Relaxed structures from a DFT study of Ta at the Σ5 (210)[001] symmetric tilt grain boundary in fcc Rh

They can include metastable forms and reference structures, such as a clean host or a free molecule. Learned potentials proposed many of the starting structures, and made any amorphous part.

A periodic cell (Rh149Ta), relaxed in r2SCAN with the first 25 atoms held:
150
Lattice="9.5015 -4.2492 0 0 8.4984 0 0 0 26.248" pbc="T T T"
Rh 6.651 -1.635 1.146
Rh 0.95 2.614 1.146
Rh 4.751 2.614 1.146
Rh 8.551 2.614 1.146
Rh 2.85 6.863 1.146
Rh 8.551 -3.368 1.787
Rh 2.85 0.881 1.787
Rh 6.651 0.881 1.787
Rh 0.95 5.13 1.787
Rh 4.751 5.13 1.787
Rh 8.551 -3.421 24.378
Rh 2.85 0.828 24.378
Rh 6.651 0.828 24.378
Rh 0.95 5.077 24.378
Rh 4.751 5.077 24.378
Rh 6.651 -1.704 25.025
Rh 0.95 2.545 25.025
Rh 4.751 2.545 25.025
Rh 8.551 2.545 25.025
Rh 2.85 6.794 25.025
Rh 0.95 0.021 26.214
Rh 4.751 0.021 26.214
Rh 8.551 0.021 26.214
Rh 2.85 4.27 26.214
Rh 6.651 4.27 26.214
Rh 4.751 -0.816 2.691
Rh 8.551 -0.816 2.692
Rh 2.851 3.434 2.691
Rh 6.652 3.432 2.693
Rh 0.95 7.681 2.693
Rh 6.651 -2.537 3.577
Rh 0.95 1.712 3.577
Rh 4.75 1.712 3.577
Rh 8.551 1.711 3.58
Rh 2.85 5.961 3.577
Rh 2.85 0.029 4.376
Rh 6.65 0.029 4.376
Rh 0.95 4.278 4.376
Rh 4.75 4.278 4.376
Rh 8.551 4.278 4.376
Rh 4.751 -1.675 5.244
Rh 8.551 -1.674 5.245
Rh 2.849 2.575 5.244
Rh 6.65 2.574 5.247
Rh 0.949 6.823 5.247
Rh 0.951 0.88 6.124
Rh 4.751 0.88 6.124
Rh 8.551 0.88 6.126
Rh 2.85 5.13 6.125
Rh 6.651 5.129 6.123
Rh 2.851 -0.808 6.908
Rh 6.652 -0.808 6.912
Rh 0.949 3.441 6.911
Rh 4.749 3.442 6.908
Rh 8.551 3.441 6.91
Rh 8.552 -2.504 7.792
Rh 2.851 1.744 7.792
Rh 6.652 1.744 7.794
Rh 0.95 5.993 7.795
Rh 4.751 5.993 7.792
Rh 0.95 0.042 8.66
Rh 4.753 0.041 8.66
Rh 8.552 0.043 8.669
Rh 2.848 4.29 8.66
Rh 6.652 4.292 8.66
Rh 6.654 -1.638 9.457
Rh 0.948 2.611 9.457
Rh 4.753 2.606 9.452
Rh 8.551 2.606 9.458
Rh 2.849 6.855 9.452
Rh 8.551 -3.364 10.342
Rh 2.848 0.878 10.342
Rh 4.753 5.128 10.343
Rh 6.648 0.882 10.356
Rh 0.952 5.131 10.356
Rh 4.761 -0.818 11.24
Rh 2.841 3.431 11.239
Rh 8.551 -0.813 11.295
Rh 6.649 3.428 11.252
Rh 0.952 7.677 11.252
Rh 6.649 -2.547 11.887
Rh 0.953 1.703 11.887
Rh 4.734 1.724 11.895
Rh 8.551 1.728 11.902
Rh 2.867 5.973 11.895
Rh 2.879 -0.038 13.06
Rh 6.622 -0.026 13.114
Rh 0.981 4.223 13.114
Rh 4.724 4.209 13.061
Rh 8.552 4.319 13.071
Rh 6.617 -2.611 14.264
Rh 0.983 1.637 14.264
Rh 4.739 1.638 14.272
Rh 8.55 1.688 14.261
Rh 2.861 5.887 14.272
Ta 8.552 -0.878 14.773
Rh 4.743 -0.878 14.921
Rh 2.858 3.371 14.921
Rh 6.638 3.374 14.909
Rh 0.964 7.623 14.909
Rh 8.551 -3.433 15.813
Rh 2.858 0.823 15.837
Rh 6.663 0.802 15.799
Rh 0.937 5.051 15.799
Rh 4.742 5.072 15.838
Rh 6.659 -1.712 16.701
Rh 0.941 2.538 16.701
Rh 8.551 2.511 16.705
Rh 4.738 2.557 16.71
Rh 2.863 6.807 16.71
Rh 0.948 -0.03 17.497
Rh 4.761 -0.027 17.509
Rh 8.551 -0.04 17.474
Rh 2.841 4.222 17.509
Rh 6.654 4.219 17.497
Rh 8.551 -2.573 18.366
Rh 2.864 1.671 18.39
Rh 6.653 1.669 18.367
Rh 0.947 5.919 18.367
Rh 4.736 5.92 18.39
Rh 6.658 -0.876 19.245
Rh 0.943 3.374 19.245
Rh 2.848 -0.875 19.257
Rh 4.752 3.374 19.257
Rh 8.551 3.369 19.253
Rh 0.948 0.814 20.035
Rh 4.756 0.811 20.036
Rh 2.845 5.06 20.037
Rh 6.653 5.063 20.035
Rh 8.551 0.82 20.065
Rh 4.752 -1.739 20.924
Rh 8.551 -1.735 20.919
Rh 2.849 2.511 20.924
Rh 6.65 2.513 20.923
Rh 0.951 6.762 20.923
Rh 2.851 -0.035 21.791
Rh 6.648 -0.035 21.79
Rh 0.952 4.215 21.79
Rh 4.75 4.215 21.791
Rh 8.551 4.216 21.789
Rh 6.651 -2.599 22.585
Rh 4.752 1.649 22.587
Rh 8.552 1.65 22.588
Rh 0.951 1.65 22.585
Rh 2.85 5.898 22.587
Rh 4.75 -0.872 23.477
Rh 8.552 -0.874 23.477
Rh 2.852 3.376 23.476
Rh 6.651 3.378 23.476
Rh 0.951 7.627 23.477

A periodic cell (Rh149Ta), relaxed in r2SCAN with the first 25 atoms held:
150
Lattice="9.5015 -4.2492 0 0 8.4984 0 0 0 26.248" pbc="T T T"
Rh 6.651 -1.635 1.146
Rh 0.95 2.614 1.146
Rh 4.751 2.614 1.146
Rh 8.551 2.614 1.146
Rh 2.85 6.863 1.146
Rh 8.551 -3.368 1.787
Rh 2.85 0.881 1.787
Rh 6.651 0.881 1.787
Rh 0.95 5.13 1.787
Rh 4.751 5.13 1.787
Rh 8.551 -3.421 24.378
Rh 2.85 0.828 24.378
Rh 6.651 0.828 24.378
Rh 0.95 5.077 24.378
Rh 4.751 5.077 24.378
Rh 6.651 -1.704 25.025
Rh 0.95 2.545 25.025
Rh 4.751 2.545 25.025
Rh 8.551 2.545 25.025
Rh 2.85 6.794 25.025
Rh 0.95 0.021 26.214
Rh 4.751 0.021 26.214
Rh 8.551 0.021 26.214
Rh 2.85 4.27 26.214
Rh 6.651 4.27 26.214
Rh 4.75 -0.819 2.691
Rh 8.552 -0.822 2.691
Rh 2.851 3.43 2.691
Rh 6.65 3.431 2.691
Rh 0.951 7.68 2.69
Rh 6.65 -2.542 3.577
Rh 0.95 1.707 3.577
Rh 4.751 1.706 3.576
Rh 8.551 1.706 3.573
Rh 2.849 5.955 3.576
Rh 2.851 0.021 4.376
Rh 6.648 0.021 4.377
Rh 0.952 4.27 4.377
Rh 4.75 4.27 4.376
Rh 8.551 4.271 4.378
Rh 4.751 -1.687 5.243
Rh 8.551 -1.682 5.248
Rh 2.848 2.563 5.243
Rh 6.649 2.565 5.244
Rh 0.951 6.814 5.244
Rh 0.948 0.867 6.127
Rh 4.756 0.864 6.126
Rh 8.552 0.874 6.098
Rh 2.845 5.114 6.126
Rh 6.653 5.116 6.128
Rh 2.848 -0.824 6.908
Rh 6.658 -0.825 6.92
Rh 0.943 3.425 6.92
Rh 4.753 3.425 6.908
Rh 8.551 3.421 6.912
Rh 8.552 -2.525 7.799
Rh 2.865 1.719 7.775
Rh 6.654 1.717 7.799
Rh 0.948 5.967 7.799
Rh 4.737 5.968 7.776
Rh 0.948 0.016 8.667
Rh 4.76 0.019 8.656
Rh 8.552 0.007 8.692
Rh 2.841 4.269 8.656
Rh 6.654 4.266 8.667
Rh 6.66 -1.665 9.464
Rh 0.941 2.583 9.463
Rh 4.738 2.603 9.454
Rh 8.551 2.555 9.459
Rh 2.864 6.852 9.454
Rh 2.858 0.865 10.326
Rh 4.743 5.115 10.326
Rh 8.551 -3.391 10.351
Rh 6.662 0.845 10.368
Rh 0.938 5.094 10.367
Rh 4.743 -0.841 11.245
Rh 2.858 3.409 11.245
Rh 6.637 3.412 11.254
Rh 0.964 7.662 11.254
Ta 8.552 -0.84 11.384
Rh 6.62 -2.567 11.905
Rh 0.981 1.682 11.904
Rh 4.738 1.683 11.896
Rh 8.552 1.736 11.908
Rh 2.863 5.932 11.896
Rh 2.877 -0.044 13.116
Rh 6.622 -0.021 13.06
Rh 0.981 4.228 13.059
Rh 4.726 4.205 13.117
Rh 8.553 4.321 13.098
Rh 6.645 -2.591 14.282
Rh 0.955 1.659 14.281
Rh 4.733 1.681 14.274
Rh 8.551 1.678 14.268
Rh 2.866 5.93 14.274
Rh 4.762 -0.855 14.925
Rh 8.552 -0.852 14.869
Rh 2.84 3.394 14.925
Rh 6.652 3.39 14.911
Rh 0.951 7.639 14.912
Rh 8.551 -3.405 15.822
Rh 2.848 0.837 15.823
Rh 6.647 0.841 15.811
Rh 0.952 5.09 15.811
Rh 4.752 5.086 15.823
Rh 6.653 -1.684 16.708
Rh 0.947 2.566 16.708
Rh 4.752 2.561 16.713
Rh 8.551 2.561 16.705
Rh 2.849 6.81 16.713
Rh 0.949 -0.004 17.505
Rh 4.753 -0.006 17.506
Rh 8.552 -0.004 17.496
Rh 2.848 4.244 17.506
Rh 6.652 4.245 17.505
Rh 8.551 -2.552 18.375
Rh 2.85 1.696 18.375
Rh 6.651 1.697 18.372
Rh 0.949 5.946 18.372
Rh 4.75 5.945 18.375
Rh 2.851 -0.859 19.257
Rh 6.652 -0.859 19.253
Rh 0.949 3.39 19.254
Rh 4.75 3.391 19.257
Rh 8.551 3.39 19.254
Rh 0.951 0.827 20.039
Rh 4.751 0.827 20.039
Rh 8.551 0.827 20.037
Rh 2.851 5.077 20.039
Rh 6.651 5.076 20.039
Rh 4.751 -1.727 20.924
Rh 8.551 -1.726 20.923
Rh 2.85 2.523 20.924
Rh 6.651 2.522 20.921
Rh 0.95 6.771 20.921
Rh 2.85 -0.027 21.791
Rh 6.651 -0.027 21.791
Rh 0.95 4.222 21.791
Rh 4.751 4.223 21.791
Rh 8.551 4.223 21.791
Rh 6.651 -2.594 22.586
Rh 0.951 1.655 22.586
Rh 4.751 1.655 22.586
Rh 8.552 1.655 22.583
Rh 2.851 5.905 22.586
Rh 4.751 -0.869 23.476
Rh 8.552 -0.869 23.476
Rh 2.851 3.38 23.476
Rh 6.652 3.379 23.474
Rh 0.95 7.629 23.475

A periodic cell (Rh149Ta), relaxed in r2SCAN with the first 25 atoms held:
150
Lattice="9.5015 -4.2492 0 0 8.4984 0 0 0 26.248" pbc="T T T"
Rh 6.651 -1.635 1.146
Rh 0.95 2.614 1.146
Rh 4.751 2.614 1.146
Rh 8.551 2.614 1.146
Rh 2.85 6.863 1.146
Rh 8.551 -3.368 1.787
Rh 2.85 0.881 1.787
Rh 6.651 0.881 1.787
Rh 0.95 5.13 1.787
Rh 4.751 5.13 1.787
Rh 8.551 -3.421 24.378
Rh 2.85 0.828 24.378
Rh 6.651 0.828 24.378
Rh 0.95 5.077 24.378
Rh 4.751 5.077 24.378
Rh 6.651 -1.704 25.025
Rh 0.95 2.545 25.025
Rh 4.751 2.545 25.025
Rh 8.551 2.545 25.025
Rh 2.85 6.794 25.025
Rh 0.95 0.021 26.214
Rh 4.751 0.021 26.214
Rh 8.551 0.021 26.214
Rh 2.85 4.27 26.214
Rh 6.651 4.27 26.214
Rh 4.751 -0.819 2.691
Rh 8.552 -0.818 2.691
Rh 2.851 3.43 2.691
Rh 6.651 3.431 2.692
Rh 0.951 7.68 2.692
Rh 6.651 -2.541 3.576
Rh 0.95 1.707 3.576
Rh 4.751 1.708 3.576
Rh 8.551 1.708 3.576
Rh 2.85 5.957 3.576
Rh 2.85 0.023 4.375
Rh 6.651 0.024 4.375
Rh 0.95 4.273 4.375
Rh 4.75 4.273 4.375
Rh 8.55 4.273 4.375
Rh 4.75 -1.681 5.245
Rh 8.551 -1.682 5.243
Rh 2.85 2.568 5.242
Rh 6.65 2.567 5.243
Rh 0.95 6.817 5.245
Rh 0.95 0.871 6.122
Rh 4.751 0.871 6.123
Rh 8.552 0.872 6.122
Rh 2.851 5.122 6.122
Rh 6.65 5.121 6.122
Rh 2.85 -0.818 6.911
Rh 6.651 -0.818 6.907
Rh 0.951 3.432 6.907
Rh 4.749 3.432 6.908
Rh 8.551 3.431 6.907
Rh 8.552 -2.516 7.789
Rh 2.851 1.733 7.787
Rh 6.652 1.733 7.789
Rh 0.95 5.983 7.791
Rh 4.752 5.983 7.792
Rh 0.948 0.028 8.658
Rh 4.753 0.028 8.658
Rh 8.551 0.028 8.658
Rh 2.85 4.281 8.658
Rh 6.652 4.278 8.659
Rh 0.949 2.598 9.448
Rh 4.751 2.598 9.448
Rh 6.654 -1.656 9.455
Rh 8.548 2.593 9.455
Rh 2.85 6.844 9.457
Rh 8.549 -3.382 10.344
Rh 2.85 0.863 10.336
Rh 6.653 0.867 10.344
Rh 0.946 5.117 10.347
Rh 4.754 5.117 10.347
Rh 8.556 -0.834 11.248
Rh 2.851 3.412 11.244
Rh 6.646 3.415 11.248
Rh 4.756 -0.835 11.253
Rh 0.945 7.664 11.253
Rh 6.649 -2.545 11.896
Rh 0.96 1.689 11.872
Rh 4.74 1.688 11.872
Rh 8.554 1.704 11.896
Rh 2.85 5.929 11.889
Rh 2.851 -0.015 13.051
Rh 6.661 -0.019 13.084
Rh 0.944 4.242 13.084
Rh 4.76 4.242 13.085
Rh 8.544 4.229 13.083
Rh 0.907 1.683 14.245
Rh 4.793 1.685 14.245
Rh 6.686 -2.624 14.268
Rh 8.515 1.626 14.268
Rh 2.85 5.965 14.254
Rh 8.539 -0.863 14.932
Rh 4.766 -0.85 14.903
Rh 2.85 3.402 14.895
Rh 6.665 3.387 14.933
Rh 0.936 7.649 14.904
Ta 2.852 0.819 15.732
Rh 8.568 -3.418 15.828
Rh 6.634 0.831 15.828
Rh 0.953 5.086 15.807
Rh 4.748 5.085 15.808
Rh 6.653 -1.696 16.702
Rh 0.963 2.551 16.698
Rh 4.737 2.552 16.698
Rh 8.55 2.553 16.703
Rh 2.85 6.811 16.697
Rh 0.954 -0.013 17.504
Rh 4.747 -0.014 17.504
Rh 8.534 0.008 17.512
Rh 2.851 4.208 17.504
Rh 6.669 4.257 17.512
Rh 8.558 -2.557 18.374
Rh 2.851 1.681 18.358
Rh 6.645 1.692 18.374
Rh 0.953 5.935 18.366
Rh 4.748 5.935 18.366
Rh 2.851 -0.861 19.25
Rh 6.666 -0.874 19.267
Rh 0.949 3.38 19.251
Rh 4.751 3.38 19.251
Rh 8.536 3.375 19.267
Rh 0.951 0.821 20.039
Rh 4.75 0.822 20.038
Rh 8.552 0.823 20.043
Rh 2.851 5.068 20.032
Rh 6.651 5.072 20.043
Rh 4.75 -1.73 20.918
Rh 8.554 -1.732 20.921
Rh 2.85 2.526 20.946
Rh 6.648 2.517 20.921
Rh 0.951 6.768 20.918
Rh 2.85 -0.025 21.788
Rh 6.651 -0.031 21.795
Rh 0.949 4.221 21.789
Rh 4.752 4.221 21.79
Rh 8.55 4.218 21.795
Rh 6.651 -2.596 22.588
Rh 0.946 1.653 22.587
Rh 4.756 1.653 22.587
Rh 8.553 1.653 22.588
Rh 2.851 5.904 22.584
Rh 4.751 -0.87 23.475
Rh 8.553 -0.87 23.477
Rh 2.851 3.378 23.475
Rh 6.65 3.38 23.477
Rh 0.95 7.628 23.475

A periodic cell (Rh149Ta), relaxed in r2SCAN with the first 25 atoms held:
150
Lattice="9.5015 -4.2492 0 0 8.4984 0 0 0 26.248" pbc="T T T"
Rh 6.651 -1.635 1.146
Rh 0.95 2.614 1.146
Rh 4.751 2.614 1.146
Rh 8.551 2.614 1.146
Rh 2.85 6.863 1.146
Rh 8.551 -3.368 1.787
Rh 2.85 0.881 1.787
Rh 6.651 0.881 1.787
Rh 0.95 5.13 1.787
Rh 4.751 5.13 1.787
Rh 8.551 -3.421 24.378
Rh 2.85 0.828 24.378
Rh 6.651 0.828 24.378
Rh 0.95 5.077 24.378
Rh 4.751 5.077 24.378
Rh 6.651 -1.704 25.025
Rh 0.95 2.545 25.025
Rh 4.751 2.545 25.025
Rh 8.551 2.545 25.025
Rh 2.85 6.794 25.025
Rh 0.95 0.021 26.214
Rh 4.751 0.021 26.214
Rh 8.551 0.021 26.214
Rh 2.85 4.27 26.214
Rh 6.651 4.27 26.214
Rh 4.751 -0.816 2.693
Rh 8.553 -0.816 2.69
Rh 2.851 3.432 2.692
Rh 6.65 3.433 2.691
Rh 0.95 7.682 2.693
Rh 6.65 -2.539 3.575
Rh 0.945 1.71 3.576
Rh 4.755 1.71 3.576
Rh 8.552 1.71 3.575
Rh 2.85 5.961 3.579
Rh 2.85 0.031 4.38
Rh 6.651 0.024 4.373
Rh 0.949 4.277 4.378
Rh 4.751 4.277 4.378
Rh 8.55 4.274 4.373
Rh 8.554 -1.679 5.247
Rh 2.85 2.579 5.222
Rh 6.647 2.57 5.247
Rh 4.749 -1.677 5.25
Rh 0.95 6.821 5.25
Rh 0.952 0.876 6.125
Rh 4.75 0.876 6.125
Rh 8.552 0.878 6.12
Rh 2.85 5.122 6.132
Rh 6.651 5.127 6.12
Rh 2.85 -0.808 6.916
Rh 6.666 -0.821 6.898
Rh 0.949 3.432 6.915
Rh 4.75 3.432 6.915
Rh 8.536 3.428 6.898
Rh 8.559 -2.508 7.793
Rh 2.851 1.731 7.809
Rh 6.645 1.742 7.793
Rh 0.953 5.985 7.801
Rh 4.749 5.985 7.801
Rh 0.955 0.036 8.663
Rh 4.746 0.035 8.662
Rh 8.534 0.056 8.654
Rh 2.85 4.258 8.663
Rh 6.668 4.305 8.654
Rh 6.653 -1.648 9.462
Rh 0.964 2.599 9.468
Rh 4.737 2.599 9.468
Rh 8.55 2.601 9.462
Rh 2.85 6.858 9.469
Rh 8.567 -3.375 10.337
Rh 6.634 0.874 10.336
Ta 2.851 0.867 10.438
Rh 0.951 5.13 10.359
Rh 4.749 5.13 10.358
Rh 8.539 -0.821 11.233
Rh 6.664 3.428 11.232
Rh 4.765 -0.81 11.261
Rh 2.85 3.444 11.27
Rh 0.936 7.688 11.261
Rh 6.689 -2.574 11.902
Rh 0.905 1.729 11.926
Rh 4.798 1.731 11.926
Rh 8.513 1.675 11.902
Rh 2.851 6.013 11.917
Rh 2.851 -0.018 13.122
Rh 6.66 -0.018 13.094
Rh 0.941 4.245 13.092
Rh 4.762 4.245 13.092
Rh 8.543 4.23 13.093
Rh 6.649 -2.597 14.275
Rh 0.956 1.637 14.297
Rh 4.742 1.636 14.297
Rh 8.551 1.652 14.275
Rh 2.849 5.875 14.279
Rh 4.755 -0.88 14.91
Rh 8.556 -0.878 14.917
Rh 2.851 3.366 14.919
Rh 6.647 3.371 14.917
Rh 0.946 7.619 14.91
Rh 8.548 -3.43 15.824
Rh 2.849 0.815 15.828
Rh 6.653 0.82 15.823
Rh 0.946 5.069 15.819
Rh 4.753 5.07 15.819
Rh 6.653 -1.707 16.71
Rh 0.949 2.546 16.716
Rh 4.751 2.546 16.715
Rh 8.548 2.542 16.71
Rh 2.85 6.792 16.706
Rh 0.949 -0.025 17.507
Rh 4.752 -0.024 17.507
Rh 8.552 -0.024 17.507
Rh 2.85 4.228 17.507
Rh 6.651 4.225 17.507
Rh 8.551 -2.57 18.378
Rh 2.85 1.68 18.379
Rh 6.651 1.68 18.378
Rh 0.949 5.929 18.375
Rh 4.751 5.929 18.375
Rh 2.85 -0.874 19.253
Rh 6.651 -0.874 19.258
Rh 0.951 3.376 19.258
Rh 4.749 3.376 19.257
Rh 8.55 3.375 19.258
Rh 0.95 0.814 20.041
Rh 4.751 0.814 20.041
Rh 8.552 0.814 20.041
Rh 2.85 5.064 20.041
Rh 6.65 5.064 20.041
Rh 4.751 -1.737 20.923
Rh 8.552 -1.737 20.924
Rh 2.85 2.512 20.925
Rh 6.65 2.512 20.924
Rh 0.95 6.762 20.923
Rh 2.85 -0.035 21.792
Rh 6.651 -0.035 21.792
Rh 0.95 4.215 21.793
Rh 4.75 4.215 21.793
Rh 8.551 4.215 21.792
Rh 6.651 -2.6 22.587
Rh 0.95 1.649 22.587
Rh 4.751 1.649 22.587
Rh 8.552 1.65 22.587
Rh 2.851 5.898 22.586
Rh 4.751 -0.873 23.476
Rh 8.552 -0.873 23.476
Rh 2.851 3.376 23.477
Rh 6.651 3.377 23.476
Rh 0.95 7.625 23.476

A periodic cell (Rh149Ta), relaxed in r2SCAN with the first 25 atoms held:
150
Lattice="9.5015 -4.2492 0 0 8.4984 0 0 0 26.248" pbc="T T T"
Rh 6.651 -1.635 1.146
Rh 0.95 2.614 1.146
Rh 4.751 2.614 1.146
Rh 8.551 2.614 1.146
Rh 2.85 6.863 1.146
Rh 8.551 -3.368 1.787
Rh 2.85 0.881 1.787
Rh 6.651 0.881 1.787
Rh 0.95 5.13 1.787
Rh 4.751 5.13 1.787
Rh 8.551 -3.421 24.378
Rh 2.85 0.828 24.378
Rh 6.651 0.828 24.378
Rh 0.95 5.077 24.378
Rh 4.751 5.077 24.378
Rh 6.651 -1.704 25.025
Rh 0.95 2.545 25.025
Rh 4.751 2.545 25.025
Rh 8.551 2.545 25.025
Rh 2.85 6.794 25.025
Rh 0.95 0.021 26.214
Rh 4.751 0.021 26.214
Rh 8.551 0.021 26.214
Rh 2.85 4.27 26.214
Rh 6.651 4.27 26.214
Rh 4.75 -0.818 2.691
Rh 8.551 -0.818 2.691
Rh 2.851 3.432 2.691
Rh 6.651 3.432 2.691
Rh 0.95 7.679 2.696
Rh 6.65 -2.539 3.575
Rh 0.95 1.71 3.577
Rh 4.751 1.709 3.575
Rh 8.55 1.709 3.577
Rh 2.851 5.957 3.577
Rh 2.85 0.026 4.375
Rh 6.649 0.025 4.375
Rh 0.95 4.273 4.374
Rh 4.752 4.274 4.375
Rh 8.55 4.276 4.375
Rh 4.75 -1.679 5.243
Rh 8.551 -1.679 5.246
Rh 2.85 2.57 5.245
Rh 6.65 2.57 5.243
Rh 0.95 6.819 5.244
Rh 0.95 0.876 6.125
Rh 4.751 0.874 6.122
Rh 8.549 0.874 6.124
Rh 2.854 5.124 6.123
Rh 6.651 5.124 6.121
Rh 2.851 -0.814 6.907
Rh 6.651 -0.817 6.908
Rh 0.95 3.438 6.912
Rh 4.75 3.433 6.908
Rh 8.551 3.435 6.907
Rh 8.553 -2.513 7.795
Rh 2.849 1.737 7.795
Rh 6.657 1.733 7.791
Rh 0.95 5.992 7.776
Rh 4.745 5.982 7.791
Rh 0.95 0.03 8.665
Rh 4.75 0.032 8.653
Rh 8.554 0.03 8.662
Rh 2.848 4.279 8.663
Rh 6.653 4.281 8.653
Rh 6.636 -1.66 9.442
Rh 4.766 2.589 9.442
Rh 0.95 2.603 9.464
Rh 8.553 2.595 9.456
Rh 2.848 6.844 9.456
Rh 2.853 0.869 10.35
Rh 6.656 0.864 10.341
Rh 4.745 5.114 10.341
Rh 8.549 -3.38 10.35
Rh 0.95 5.115 10.384
Rh 4.776 -0.813 11.239
Rh 6.627 3.437 11.239
Rh 0.95 7.636 11.248
Rh 8.571 -0.838 11.281
Rh 2.831 3.412 11.28
Rh 6.645 -2.546 11.897
Rh 0.95 1.689 11.894
Rh 4.757 1.703 11.897
Rh 8.534 1.71 11.893
Rh 2.867 5.959 11.893
Rh 2.857 -0.013 13.088
Rh 6.657 0.005 13.087
Ta 0.951 4.221 13.085
Rh 8.546 4.239 13.089
Rh 4.746 4.253 13.088
Rh 6.645 -2.591 14.273
Rh 0.95 1.645 14.274
Rh 4.755 1.658 14.273
Rh 8.536 1.669 14.276
Rh 2.865 5.919 14.276
Rh 4.777 -0.85 14.926
Rh 8.573 -0.874 14.881
Rh 2.83 3.375 14.882
Rh 6.626 3.399 14.927
Rh 0.951 7.601 14.918
Rh 8.55 -3.42 15.815
Rh 2.852 0.829 15.816
Rh 6.657 0.823 15.824
Rh 0.95 5.076 15.786
Rh 4.745 5.073 15.825
Rh 6.637 -1.705 16.723
Rh 4.765 2.545 16.723
Rh 0.95 2.559 16.7
Rh 8.553 2.55 16.709
Rh 2.848 6.8 16.709
Rh 0.95 -0.015 17.501
Rh 4.75 -0.014 17.512
Rh 8.554 -0.016 17.502
Rh 2.848 4.234 17.502
Rh 6.652 4.236 17.512
Rh 8.553 -2.56 18.371
Rh 2.849 1.69 18.371
Rh 6.657 1.686 18.375
Rh 0.95 5.945 18.393
Rh 4.744 5.935 18.375
Rh 2.851 -0.864 19.259
Rh 6.651 -0.867 19.257
Rh 0.95 3.388 19.252
Rh 4.75 3.382 19.257
Rh 8.551 3.386 19.259
Rh 0.95 0.824 20.038
Rh 4.751 0.822 20.042
Rh 8.549 0.822 20.039
Rh 2.854 5.071 20.039
Rh 6.651 5.071 20.042
Rh 4.751 -1.73 20.925
Rh 8.551 -1.73 20.922
Rh 2.851 2.519 20.922
Rh 6.651 2.519 20.925
Rh 0.95 6.768 20.924
Rh 2.851 -0.028 21.793
Rh 6.65 -0.03 21.793
Rh 0.95 4.218 21.794
Rh 4.752 4.219 21.793
Rh 8.551 4.221 21.793
Rh 6.651 -2.596 22.588
Rh 0.951 1.654 22.586
Rh 4.752 1.653 22.588
Rh 8.551 1.652 22.585
Rh 2.852 5.902 22.586
Rh 4.751 -0.871 23.477
Rh 8.551 -0.871 23.477
Rh 2.851 3.378 23.477
Rh 6.652 3.379 23.476
Rh 0.95 7.627 23.471
